Relaxed structures from a DFT study of interstitial H next to interstitial O in La2O3 (P-3m1)

They can include metastable forms, forms that only their symmetry keeps from distorting, and reference structures, such as a clean host or a free molecule. Many lattices were held, and may come from another functional. Learned potentials proposed many of the starting structures, and made any amorphous part.

A supercell with the defect (1 H, 48 La and 73 O atoms, net moment 1 μB), relaxed in HSE06:
122
Lattice="0 13.6321 0 11.8057 -6.816 0 0 -6.816 -12.254" pbc="T T T"
O 9.901 -10.226 -12.244
O 11.803 -6.824 -12.238
O 1.953 -3.448 -12.227
O 9.853 -3.448 -12.227
O 3.919 0.024 -12.238
O 7.887 0.024 -12.238
O 1.905 3.406 -12.244
O 0.004 6.808 -12.238
La 5.903 -8.013 -10.799
La 9.859 -7.954 -10.756
La 3.915 -4.54 -10.76
La 7.891 -4.54 -10.76
La 1.946 -1.127 -10.755
La 5.903 -1.109 -10.78
La 9.86 -1.127 -10.755
La 1.947 5.678 -10.756
La 0.029 -4.538 -10.725
La 11.777 -4.538 -10.725
La 3.893 2.27 -10.736
La 7.913 2.27 -10.736
O 5.903 -5.723 -10.227
O 5.903 1.191 -10.157
O 7.886 -9.092 -10.13
O 1.988 -5.683 -10.058
O 9.818 -5.683 -10.058
O 0.022 -2.282 -10.074
O 3.92 -2.262 -10.129
O 7.886 -2.262 -10.129
O 11.785 -2.282 -10.074
O 1.94 1.137 -10.076
O 9.866 1.137 -10.076
O 3.92 4.54 -10.13
O 5.903 -8.024 -8.367
O 5.903 -1.054 -8.442
O 9.873 -7.975 -8.349
O 0.023 -4.542 -8.263
O 3.983 -4.532 -8.296
O 7.824 -4.532 -8.297
O 11.783 -4.542 -8.263
O 1.949 -1.119 -8.305
O 9.857 -1.118 -8.305
O 3.916 2.257 -8.319
O 7.89 2.257 -8.319
O 1.933 5.657 -8.349
La 5.903 -5.806 -7.795
La 3.927 -2.206 -7.725
La 7.879 -2.206 -7.725
La 5.903 1.158 -7.681
La 3.901 4.538 -7.656
La 7.905 4.538 -7.656
La 11.804 -9.084 -7.649
La 9.81 -5.714 -7.637
La 1.95 1.144 -7.639
La 9.856 1.144 -7.639
La 0.002 4.548 -7.649
La 1.996 7.918 -7.637
O 5.903 -2.724 -6.308
O 8.067 -7.031 -6.183
O 3.739 6.601 -6.182
O 2.025 -3.436 -6.055
O 9.781 -3.436 -6.055
O -0.001 -0.022 -6.126
O 3.962 0.029 -6.132
O 7.844 0.029 -6.132
O 1.981 3.403 -6.122
O 5.903 3.427 -6.118
O 9.825 3.404 -6.122
O 0.001 6.794 -6.126
H 5.903 -3.666 -5.979
O 5.903 -5.091 -5.608
La 9.838 -7.984 -4.612
La 1.976 -1.158 -4.61
La 9.83 -1.158 -4.61
La 0.018 2.246 -4.609
La 11.788 2.246 -4.609
La 3.936 2.296 -4.607
La 7.87 2.296 -4.607
La 1.968 5.648 -4.612
La 5.903 5.688 -4.618
La 3.816 -4.542 -4.516
La 7.99 -4.542 -4.516
La 5.903 -1.015 -4.544
O 11.791 -2.307 -3.966
O 1.985 1.121 -3.969
O 9.821 1.121 -3.969
O 0.015 11.326 -3.966
O 9.87 -5.718 -3.917
O 3.965 -2.279 -3.919
O 7.841 -2.279 -3.919
O 5.903 1.22 -3.906
O 3.97 4.555 -3.928
O 7.836 4.555 -3.928
O 1.936 7.914 -3.917
O 5.903 7.895 -3.699
O 1.957 -1.155 -2.19
O 9.849 -1.154 -2.19
O 0.015 2.25 -2.181
O 3.924 2.286 -2.157
O 7.882 2.286 -2.158
O 11.791 2.25 -2.181
O 7.916 -4.541 -2.11
O 5.903 -1.082 -2.106
O 1.961 5.655 -2.141
O 5.903 5.702 -2.12
O 9.845 5.655 -2.141
O 3.89 9.091 -2.11
La 9.872 -5.705 -1.482
La 3.932 -2.253 -1.501
La 7.874 -2.253 -1.501
La 11.8 -2.307 -1.525
La 1.983 1.117 -1.521
La 9.823 1.117 -1.521
La 5.903 1.19 -1.475
La 3.946 4.554 -1.511
La 7.86 4.554 -1.511
La 1.934 7.927 -1.482
La 0.006 11.325 -1.525
La 5.903 7.985 -1.382
O 5.903 -3.378 -0.04
O 3.858 -0.001 -0.033
O 7.948 -0.001 -0.033
O 5.903 3.413 -0.026
